Relaxed structures from a DFT study of N on Ge's site next to Si on Ge's site in Ge (Fd-3m)

They can include metastable forms and reference structures, such as a clean host or a free molecule. Learned potentials proposed many of the starting structures, and made any amorphous part.

A periodic cell (Ge214NSi, charge +1), relaxed in HSE06:
216
Lattice="-16.9712 0.0001 0 -0.0001 16.9732 0 0 0 -16.9735" pbc="T T T"
Ge -2.119 9.319 -16.388
Ge -16.386 12.025 -16.388
Ge -16.255 0.715 -16.258
Ge -10.606 0.708 -16.268
Ge -4.941 0.702 -16.271
Ge -13.437 3.545 -16.268
Ge -7.774 3.539 -16.268
Ge -2.119 3.54 -16.267
Ge -16.273 6.385 -16.275
Ge -10.611 6.371 -16.268
Ge -4.947 6.367 -16.258
Ge -13.452 9.207 -16.275
Ge -7.782 9.189 -16.258
Ge -10.607 12.024 -16.267
Ge -4.884 11.987 -16.321
Ge -7.769 14.847 -16.271
Ge -2.081 14.79 -16.321
Ge -13.433 14.852 -16.257
Ge -12.02 2.128 -14.853
Ge -6.36 2.12 -14.853
Ge -0.706 2.125 -14.852
Ge -14.855 4.964 -14.857
Ge -9.194 4.953 -14.853
Ge -3.531 4.954 -14.851
Ge -12.031 7.789 -14.857
Ge -0.713 7.857 -14.925
Ge -14.923 10.618 -14.925
Ge -9.191 10.612 -14.852
Ge -12.02 13.437 -14.851
Ge -6.314 13.442 -14.898
Ge -3.537 16.22 -14.899
Ge -9.187 16.266 -14.853
Ge -6.364 7.778 -14.847
Ge -3.527 10.598 -14.85
Ge -0.693 13.432 -14.849
Ge -14.845 16.269 -14.847
Ge -2.116 0.679 -13.466
Ge -2.12 6.412 -13.48
Ge -16.273 9.207 -13.453
Ge -13.478 12.026 -13.48
Ge -7.747 12.022 -13.466
Ge -13.432 0.712 -13.434
Ge -7.776 0.709 -13.437
Ge -16.266 3.545 -13.439
Ge -10.606 3.539 -13.436
Ge -4.944 3.536 -13.436
Ge -13.437 6.371 -13.439
Ge -7.779 6.366 -13.434
Ge -10.611 9.2 -13.439
Ge -4.946 9.189 -13.435
Ge -2.121 12.026 -13.441
Ge -4.941 14.847 -13.442
Ge -16.255 14.852 -13.435
Ge -10.603 14.85 -13.436
Ge -14.851 2.128 -12.022
Ge -9.191 2.124 -12.022
Ge -3.529 2.109 -12.035
Ge -12.021 4.955 -12.023
Ge -6.361 4.951 -12.02
Ge -0.711 4.976 -12.044
Ge -14.855 7.789 -12.032
Ge -9.194 7.785 -12.022
Ge -3.531 7.782 -12.022
Ge -12.043 10.616 -12.044
Ge -6.356 10.611 -12.026
Ge -0.708 10.613 -12.025
Ge -14.849 13.437 -12.022
Ge -9.176 13.435 -12.035
Ge -3.531 13.437 -12.022
Ge -12.018 16.267 -12.02
Ge -6.359 16.265 -12.025
Ge -0.706 16.262 -12.026
Ge -16.266 0.708 -10.607
Ge -10.605 0.709 -10.606
Ge -4.944 0.708 -10.607
Ge -13.435 3.539 -10.607
Ge -7.776 3.538 -10.607
Ge -2.118 3.542 -10.61
Ge -16.266 6.371 -10.613
Ge -10.606 6.368 -10.607
Ge -4.944 6.368 -10.605
Ge -13.437 9.2 -10.613
Ge -7.775 9.2 -10.607
Ge -2.119 9.198 -10.608
Ge -16.264 12.024 -10.608
Ge -10.609 12.024 -10.61
Ge -4.946 12.024 -10.607
Ge -7.775 14.85 -10.608
Ge -13.434 14.85 -10.604
Ge -2.119 14.851 -10.607
Ge -12.02 2.124 -9.192
Ge -6.36 2.125 -9.193
Ge -0.709 2.11 -9.178
Ge -14.851 4.953 -9.196
Ge -9.191 4.953 -9.193
Ge -3.53 4.966 -9.178
Ge -12.02 7.785 -9.196
Ge -6.36 7.785 -9.189
Ge -0.707 7.784 -9.193
Ge -14.85 10.612 -9.193
Ge -9.177 10.614 -9.178
Ge -3.531 10.611 -9.193
Ge -12.033 13.435 -9.177
Ge -6.359 13.436 -9.19
Ge -0.707 13.437 -9.192
Ge -14.851 16.266 -9.188
Ge -9.192 16.266 -9.193
Ge -3.531 16.265 -9.19
Ge -13.435 0.709 -7.777
Ge -7.778 0.711 -7.779
Ge -16.266 3.539 -7.776
Ge -10.605 3.538 -7.777
Ge -4.944 3.539 -7.776
Ge -13.432 6.366 -7.78
Ge -7.776 6.368 -7.777
Ge -16.255 9.189 -7.783
Ge -10.606 9.2 -7.776
Ge -4.941 9.202 -7.771
Ge -2.118 12.023 -7.777
Ge -16.269 14.847 -7.771
Ge -10.606 14.85 -7.776
Ge -4.951 14.857 -7.78
Ge -2.12 0.675 -7.744
Ge -2.117 6.397 -7.748
Ge -13.464 12.022 -7.748
Ge -7.743 12.025 -7.744
Ge -14.851 2.12 -6.361
Ge -9.192 2.125 -6.361
Ge -3.531 2.122 -6.36
Ge -12.018 4.951 -6.362
Ge -6.359 4.957 -6.36
Ge -0.706 4.957 -6.357
Ge -14.845 7.779 -6.364
Ge -9.187 7.785 -6.361
Ge -12.024 10.611 -6.357
Ge -0.699 10.604 -6.373
Ge -9.189 13.436 -6.36
Ge -3.535 13.44 -6.369
Ge -12.023 16.265 -6.36
Ge -6.364 16.27 -6.365
Ge -3.537 7.83 -6.315
Ge -6.306 10.607 -6.306
Ge -14.896 13.442 -6.315
Ge -0.702 16.211 -6.306
Ge -4.951 0.711 -4.952
Ge -7.779 14.857 -4.952
Ge -16.269 0.702 -4.941
Ge -10.606 0.708 -4.945
Ge -13.434 3.536 -4.945
Ge -7.775 3.539 -4.945
Ge -2.119 3.539 -4.946
Ge -16.255 6.367 -4.947
Ge -10.603 6.368 -4.945
Ge -4.942 6.374 -4.942
Ge -13.433 9.189 -4.947
Ge -7.77 9.202 -4.942
Ge -2.081 9.252 -4.885
Ge -16.319 11.987 -4.885
Ge -10.606 12.025 -4.946
Ge -4.868 12.054 -4.869
Ge -13.44 14.847 -4.942
Ge -2.149 14.774 -4.869
Ge -12.033 2.109 -3.53
Ge -6.359 2.122 -3.532
Ge -0.707 2.124 -3.531
Ge -14.849 4.954 -3.532
Ge -9.176 4.966 -3.53
Ge -3.531 4.954 -3.532
Ge -12.021 7.782 -3.532
Ge -6.314 7.83 -3.537
Ge -0.693 7.781 -3.527
Ge -14.847 10.598 -3.527
Ge -9.191 10.612 -3.532
Ge -12.021 13.437 -3.532
Ge -6.368 13.44 -3.535
Ge -14.897 16.22 -3.537
Ge -9.189 16.265 -3.532
Ge -3.535 16.274 -3.536
Ge -3.335 10.77 -3.335
Ge -0.865 13.24 -3.335
Ge -13.464 0.679 -2.117
Ge -7.743 0.675 -2.12
Ge -2.118 0.708 -2.118
Ge -16.264 3.54 -2.119
Ge -10.609 3.542 -2.118
Ge -4.946 3.539 -2.119
Ge -13.478 6.412 -2.12
Ge -7.747 6.397 -2.117
Ge -2.121 6.372 -2.121
Ge -10.607 9.198 -2.119
Ge -16.386 9.319 -2.12
Ge -4.884 9.252 -2.082
Ge -13.439 12.026 -2.121
Ge -7.775 12.023 -2.118
N -2.059 11.964 -2.059
Ge -16.319 14.79 -2.082
Ge -4.868 14.774 -2.149
Ge -10.606 14.851 -2.119
Si -0.958 10.863 -0.958
Ge -3.335 13.24 -0.866
Ge -14.85 2.125 -0.707
Ge -9.176 2.11 -0.709
Ge -3.531 2.124 -0.707
Ge -12.043 4.976 -0.711
Ge -6.356 4.957 -0.706
Ge -0.708 4.957 -0.708
Ge -9.192 7.784 -0.707
Ge -3.526 7.781 -0.693
Ge -14.923 7.857 -0.713
Ge -12.023 10.613 -0.708
Ge -6.372 10.604 -0.699
Ge -14.847 13.432 -0.693
Ge -9.191 13.437 -0.707
Ge -6.305 16.211 -0.702
Ge -12.024 16.262 -0.706
Ge -0.699 16.277 -0.699

The perfect supercell (Ge440), relaxed in HSE06:
440
Lattice="-14.1427 8.4867 16.9735 -8.4855 -16.9732 -14.1446 5.6571 -5.6578 22.6313" pbc="T T T"
Ge -7.779 -13.437 -10.609
Ge -12.021 -14.851 -9.194
Ge -7.779 -16.266 -7.78
Ge -10.607 -13.437 -7.78
Ge -6.364 -17.68 -6.365
Ge -9.192 -14.851 -6.365
Ge -12.021 -12.023 -6.365
Ge -6.364 -12.023 -6.365
Ge -13.436 -13.437 -4.951
Ge -7.779 -13.437 -4.951
Ge -10.607 -10.608 -4.951
Ge -4.95 -10.608 -4.951
Ge -12.021 -14.851 -3.536
Ge -6.364 -14.851 -3.536
Ge -14.849 -12.023 -3.536
Ge -9.192 -12.023 -3.536
Ge -12.021 -9.194 -3.536
Ge -6.364 -9.194 -3.536
Ge -3.535 -6.365 -3.536
Ge -7.779 -16.266 -2.122
Ge -10.607 -13.437 -2.122
Ge -4.95 -13.437 -2.122
Ge -13.436 -10.608 -2.122
Ge -7.779 -10.608 -2.122
Ge -10.607 -7.779 -2.122
Ge -4.95 -7.779 -2.122
Ge -2.122 -4.951 -2.122
Ge -6.364 -17.68 -0.707
Ge -9.192 -14.851 -0.707
Ge -12.021 -12.023 -0.707
Ge -6.364 -12.023 -0.707
Ge -14.849 -9.194 -0.707
Ge -9.192 -9.194 -0.707
Ge -3.535 -9.194 -0.707
Ge -6.364 -6.365 -0.707
Ge -3.535 -3.536 -0.707
Ge -10.607 -16.266 0.707
Ge -4.95 -16.266 0.707
Ge -13.436 -13.437 0.707
Ge -7.779 -13.437 0.707
Ge -16.264 -10.608 0.707
Ge -10.607 -10.608 0.707
Ge -4.95 -10.608 0.707
Ge -13.436 -7.779 0.707
Ge -7.779 -7.779 0.707
Ge -2.122 -7.779 0.707
Ge -10.607 -4.951 0.707
Ge -4.95 -4.951 0.707
Ge -2.122 -2.122 0.707
Ge -9.192 -17.68 2.122
Ge -12.021 -14.851 2.122
Ge -6.364 -14.851 2.122
Ge -14.849 -12.023 2.122
Ge -9.192 -12.023 2.122
Ge -3.535 -12.023 2.122
Ge -17.678 -9.194 2.122
Ge -12.021 -9.194 2.122
Ge -6.364 -9.194 2.122
Ge -14.849 -6.365 2.122
Ge -9.192 -6.365 2.122
Ge -3.535 -6.365 2.122
Ge -6.364 -3.536 2.122
Ge -0.707 -3.536 2.122
Ge -3.535 -0.707 2.122
Ge -4.95 -19.095 3.536
Ge -7.779 -16.266 3.536
Ge -10.607 -13.437 3.536
Ge -4.95 -13.437 3.536
Ge -19.093 -10.608 3.536
Ge -13.436 -10.608 3.536
Ge -7.779 -10.608 3.536
Ge -2.122 -10.608 3.536
Ge -21.921 -7.779 3.536
Ge -16.264 -7.779 3.536
Ge -10.607 -7.779 3.536
Ge -4.95 -7.779 3.536
Ge -13.436 -4.95 3.536
Ge -7.779 -4.951 3.536
Ge -2.122 -4.951 3.536
Ge -10.607 -2.122 3.536
Ge -4.95 -2.122 3.536
Ge -2.122 0.707 3.536
Ge -3.535 -20.509 4.951
Ge -6.364 -17.68 4.951
Ge -9.192 -14.851 4.951
Ge -3.535 -14.851 4.951
Ge -17.678 -12.023 4.951
Ge -12.021 -12.023 4.951
Ge -6.364 -12.023 4.951
Ge -20.506 -9.194 4.951
Ge -14.849 -9.194 4.951
Ge -9.192 -9.194 4.951
Ge -3.535 -9.194 4.951
Ge -17.678 -6.365 4.951
Ge -12.021 -6.365 4.951
Ge -6.364 -6.365 4.951
Ge -0.707 -6.365 4.951
Ge -14.849 -3.536 4.951
Ge -9.192 -3.536 4.951
Ge -3.535 -3.536 4.951
Ge -6.364 -0.707 4.951
Ge -0.707 -0.707 4.951
Ge -10.607 -16.266 6.365
Ge -4.95 -16.266 6.365
Ge -13.436 -13.437 6.365
Ge -7.779 -13.437 6.365
Ge -2.122 -13.437 6.365
Ge -16.264 -10.608 6.365
Ge -10.607 -10.608 6.365
Ge -4.95 -10.608 6.365
Ge -19.093 -7.779 6.365
Ge -13.436 -7.779 6.365
Ge -7.779 -7.779 6.365
Ge -2.122 -7.779 6.365
Ge -16.264 -4.95 6.365
Ge -10.607 -4.951 6.365
Ge -4.95 -4.951 6.365
Ge 0.707 -4.951 6.365
Ge -13.436 -2.122 6.365
Ge -7.779 -2.122 6.365
Ge -2.122 -2.122 6.365
Ge -4.95 0.707 6.365
Ge -9.192 -17.68 7.78
Ge -3.535 -17.68 7.78
Ge -12.021 -14.851 7.78
Ge -6.364 -14.851 7.78
Ge -14.849 -12.023 7.78
Ge -9.192 -12.023 7.78
Ge -3.535 -12.023 7.78
Ge -17.678 -9.194 7.78
Ge -12.021 -9.194 7.78
Ge -6.364 -9.194 7.78
Ge -0.707 -9.194 7.78
Ge -20.506 -6.365 7.78
Ge -14.849 -6.365 7.78
Ge -9.192 -6.365 7.78
Ge -3.535 -6.365 7.78
Ge -17.678 -3.536 7.78
Ge -12.021 -3.536 7.78
Ge -6.364 -3.536 7.78
Ge -0.707 -3.536 7.78
Ge -14.849 -0.707 7.78
Ge -9.192 -0.707 7.78
Ge -3.535 -0.707 7.78
Ge -6.364 2.122 7.78
Ge -4.95 -19.095 9.194
Ge -7.779 -16.266 9.194
Ge -2.122 -16.266 9.194
Ge -10.607 -13.437 9.194
Ge -4.95 -13.437 9.194
Ge -19.093 -10.608 9.194
Ge -13.436 -10.608 9.194
Ge -7.779 -10.608 9.194
Ge -2.122 -10.608 9.194
Ge -16.264 -7.779 9.194
Ge -10.607 -7.779 9.194
Ge -4.95 -7.779 9.194
Ge 0.707 -7.779 9.194
Ge -19.093 -4.95 9.194
Ge -13.436 -4.95 9.194
Ge -7.779 -4.951 9.194
Ge -2.122 -4.951 9.194
Ge -16.264 -2.122 9.194
Ge -10.607 -2.122 9.194
Ge -4.95 -2.122 9.194
Ge 0.707 -2.122 9.194
Ge -13.436 0.707 9.194
Ge -7.779 0.707 9.194
Ge -2.122 0.707 9.194
Ge -3.535 -20.509 10.609
Ge -6.364 -17.68 10.609
Ge -9.192 -14.851 10.609
Ge -3.535 -14.851 10.609
Ge -17.678 -12.023 10.609
Ge -12.021 -12.023 10.609
Ge -6.364 -12.023 10.609
Ge -0.707 -12.023 10.609
Ge -14.849 -9.194 10.609
Ge -9.192 -9.194 10.609
Ge -3.535 -9.194 10.609
Ge -17.678 -6.365 10.609
Ge -12.021 -6.365 10.609
Ge -6.364 -6.365 10.609
Ge -0.707 -6.365 10.609
Ge -14.849 -3.536 10.609
Ge -9.192 -3.536 10.609
Ge -3.535 -3.536 10.609
Ge 2.122 -3.536 10.609
Ge -17.678 -0.707 10.609
Ge -12.021 -0.707 10.609
Ge -6.364 -0.707 10.609
Ge -0.707 -0.707 10.609
Ge -14.849 2.122 10.609
Ge -9.192 2.122 10.609
Ge -7.779 -19.095 12.023
Ge -10.607 -16.266 12.023
Ge -4.95 -16.266 12.023
Ge -13.436 -13.437 12.023
Ge -7.779 -13.437 12.023
Ge -2.122 -13.437 12.023
Ge -16.264 -10.608 12.023
Ge -10.607 -10.608 12.023
Ge -4.95 -10.608 12.023
Ge 0.707 -10.608 12.023
Ge -19.093 -7.779 12.023
Ge -13.436 -7.779 12.023
Ge -7.779 -7.779 12.023
Ge -2.122 -7.779 12.023
Ge -16.264 -4.95 12.023
Ge -10.607 -4.951 12.023
Ge -4.95 -4.951 12.023
Ge 0.707 -4.951 12.023
Ge -13.436 -2.122 12.023
Ge -7.779 -2.122 12.023
Ge -2.122 -2.122 12.023
Ge -16.264 0.707 12.023
Ge -10.607 0.707 12.023
Ge -4.95 0.707 12.023
Ge -13.436 3.536 12.023
Ge -7.779 3.536 12.023
Ge -9.192 -17.68 13.438
Ge -3.535 -17.68 13.438
Ge -12.021 -14.851 13.438
Ge -6.364 -14.851 13.438
Ge -0.707 -14.852 13.438
Ge -14.849 -12.023 13.438
Ge -9.192 -12.023 13.438
Ge -3.535 -12.023 13.438
Ge -17.678 -9.194 13.438
Ge -12.021 -9.194 13.438
Ge -6.364 -9.194 13.438
Ge -0.707 -9.194 13.438
Ge -14.849 -6.365 13.438
Ge -9.192 -6.365 13.438
Ge -3.535 -6.365 13.438
Ge 2.122 -6.365 13.438
Ge -17.678 -3.536 13.438
Ge -12.021 -3.536 13.438
Ge -6.364 -3.536 13.438
Ge -0.707 -3.536 13.438
Ge -14.849 -0.707 13.438
Ge -9.192 -0.707 13.438
Ge -3.535 -0.707 13.438
Ge -12.021 2.122 13.438
Ge -6.364 2.122 13.438
Ge -9.192 4.951 13.438
Ge -7.779 -16.266 14.851
Ge -2.122 -16.266 14.851
Ge -16.264 -13.437 14.851
Ge -10.607 -13.437 14.851
Ge -4.95 -13.437 14.851
Ge 0.707 -13.437 14.851
Ge -19.093 -10.608 14.851
Ge -13.436 -10.608 14.851
Ge -7.779 -10.608 14.851
Ge -2.122 -10.608 14.851
Ge -16.264 -7.779 14.851
Ge -10.607 -7.779 14.851
Ge -4.95 -7.779 14.851
Ge 0.707 -7.779 14.851
Ge -13.436 -4.95 14.851
Ge -7.779 -4.951 14.851
Ge -2.122 -4.951 14.851
Ge -16.264 -2.122 14.851
Ge -10.607 -2.122 14.851
Ge -4.95 -2.122 14.851
Ge 0.707 -2.122 14.851
Ge -13.436 0.707 14.851
Ge -7.779 0.707 14.851
Ge -10.607 3.536 14.851
Ge -13.436 6.365 14.851
Ge -14.849 -14.851 16.267
Ge -9.192 -14.851 16.267
Ge -3.535 -14.851 16.267
Ge -17.678 -12.023 16.267
Ge -12.021 -12.023 16.267
Ge -6.364 -12.023 16.267
Ge -0.707 -12.023 16.267
Ge -14.849 -9.194 16.267
Ge -9.192 -9.194 16.267
Ge -3.535 -9.194 16.267
Ge 2.122 -9.194 16.267
Ge -17.678 -6.365 16.267
Ge -12.021 -6.365 16.267
Ge -6.364 -6.365 16.267
Ge -0.707 -6.365 16.267
Ge -14.849 -3.536 16.267
Ge -9.192 -3.536 16.267
Ge -3.535 -3.536 16.267
Ge 2.122 -3.536 16.267
Ge -12.021 -0.707 16.267
Ge -6.364 -0.707 16.267
Ge -14.849 2.122 16.267
Ge -9.192 2.122 16.267
Ge -12.021 4.951 16.267
Ge -10.607 -16.266 17.68
Ge -13.436 -13.437 17.68
Ge -7.779 -13.437 17.68
Ge -2.122 -13.437 17.68
Ge -16.264 -10.608 17.68
Ge -10.607 -10.608 17.68
Ge -4.95 -10.608 17.68
Ge 0.707 -10.608 17.68
Ge -13.436 -7.779 17.68
Ge -7.779 -7.779 17.68
Ge -2.122 -7.779 17.68
Ge 3.535 -7.779 17.68
Ge -16.264 -4.95 17.68
Ge -10.607 -4.951 17.68
Ge -4.95 -4.951 17.68
Ge 0.707 -4.951 17.68
Ge -13.436 -2.122 17.68
Ge -7.779 -2.122 17.68
Ge -2.122 -2.122 17.68
Ge -10.607 0.707 17.68
Ge -4.95 0.707 17.68
Ge -13.436 3.536 17.68
Ge -7.779 3.536 17.68
Ge -12.021 -14.851 19.096
Ge -14.849 -12.023 19.096
Ge -9.192 -12.023 19.096
Ge -3.535 -12.023 19.096
Ge -17.678 -9.194 19.096
Ge -12.021 -9.194 19.096
Ge -6.364 -9.194 19.096
Ge -0.707 -9.194 19.096
Ge -14.849 -6.365 19.096
Ge -9.192 -6.365 19.096
Ge -3.535 -6.365 19.096
Ge 2.122 -6.365 19.096
Ge -12.021 -3.536 19.096
Ge -6.364 -3.536 19.096
Ge -0.707 -3.536 19.096
Ge -14.849 -0.707 19.096
Ge -9.192 -0.707 19.096
Ge -3.535 -0.707 19.096
Ge -12.021 2.122 19.096
Ge -6.364 2.122 19.096
Ge -16.264 -13.437 20.509
Ge -10.607 -13.437 20.509
Ge -13.436 -10.608 20.509
Ge -7.779 -10.608 20.509
Ge -2.122 -10.608 20.509
Ge -16.264 -7.779 20.509
Ge -10.607 -7.779 20.509
Ge -4.95 -7.779 20.509
Ge 0.707 -7.779 20.509
Ge -13.436 -4.95 20.509
Ge -7.779 -4.951 20.509
Ge -2.122 -4.951 20.509
Ge 3.535 -4.951 20.509
Ge -10.607 -2.122 20.509
Ge -4.95 -2.122 20.509
Ge 0.707 -2.122 20.509
Ge -13.436 0.707 20.509
Ge -7.779 0.707 20.509
Ge -10.607 3.536 20.509
Ge -13.436 6.365 20.509
Ge -14.849 -14.851 21.924
Ge -12.021 -12.023 21.924
Ge -6.364 -12.023 21.924
Ge -14.849 -9.194 21.924
Ge -9.192 -9.194 21.924
Ge -3.535 -9.194 21.924
Ge -12.021 -6.365 21.924
Ge -6.364 -6.365 21.924
Ge -0.707 -6.365 21.924
Ge 4.95 -6.365 21.924
Ge -14.849 -3.536 21.924
Ge -9.192 -3.536 21.924
Ge -3.535 -3.536 21.924
Ge 2.122 -3.536 21.924
Ge -12.021 -0.707 21.924
Ge -6.364 -0.707 21.924
Ge -9.192 2.122 21.924
Ge -12.021 4.951 21.924
Ge -13.436 -13.437 23.338
Ge -16.264 -10.608 23.338
Ge -10.607 -10.608 23.338
Ge -13.436 -7.779 23.338
Ge -7.779 -7.779 23.338
Ge -2.122 -7.779 23.338
Ge -10.607 -4.951 23.338
Ge -4.95 -4.951 23.338
Ge 0.707 -4.951 23.338
Ge -13.436 -2.122 23.338
Ge -7.779 -2.122 23.338
Ge -2.122 -2.122 23.338
Ge -10.607 0.707 23.338
Ge -4.95 0.707 23.338
Ge -7.779 3.536 23.338
Ge -14.849 -12.023 24.753
Ge -12.021 -9.194 24.753
Ge -6.364 -9.194 24.753
Ge -14.849 -6.365 24.753
Ge -9.192 -6.365 24.753
Ge -3.535 -6.365 24.753
Ge -12.021 -3.536 24.753
Ge -6.364 -3.536 24.753
Ge -0.707 -3.536 24.753
Ge -9.192 -0.707 24.753
Ge -3.535 -0.707 24.753
Ge -12.021 2.122 24.753
Ge -6.364 2.122 24.753
Ge -13.436 -10.608 26.167
Ge -10.607 -7.779 26.167
Ge -13.436 -4.95 26.167
Ge -7.779 -4.951 26.167
Ge -2.122 -4.951 26.167
Ge -10.607 -2.122 26.167
Ge -4.95 -2.122 26.167
Ge -7.779 0.707 26.167
Ge -10.607 3.536 26.167
Ge -14.849 -9.194 27.582
Ge -12.021 -6.365 27.582
Ge -6.364 -6.365 27.582
Ge -9.192 -3.536 27.582
Ge -3.535 -3.536 27.582
Ge -12.021 -0.707 27.582
Ge -6.364 -0.707 27.582
Ge -9.192 2.122 27.582
Ge -13.436 -7.779 28.996
Ge -10.607 -4.951 28.996
Ge -4.95 -4.951 28.996
Ge -7.779 -2.122 28.996
Ge -2.122 -2.122 28.996
Ge -10.607 0.707 28.996
Ge -4.95 0.707 28.996
Ge -12.021 -3.536 30.411
Ge -6.364 -3.536 30.411
Ge -9.192 -0.707 30.411
Ge -3.535 -0.707 30.411
Ge -10.607 -2.122 31.825
Ge -4.95 -2.122 31.825
Ge -7.779 0.707 31.825
Ge -10.607 3.536 31.825
Ge -6.364 -0.707 33.24
Ge -9.192 2.122 33.24
Ge -4.95 0.707 34.654
Ge -9.192 -0.707 36.069
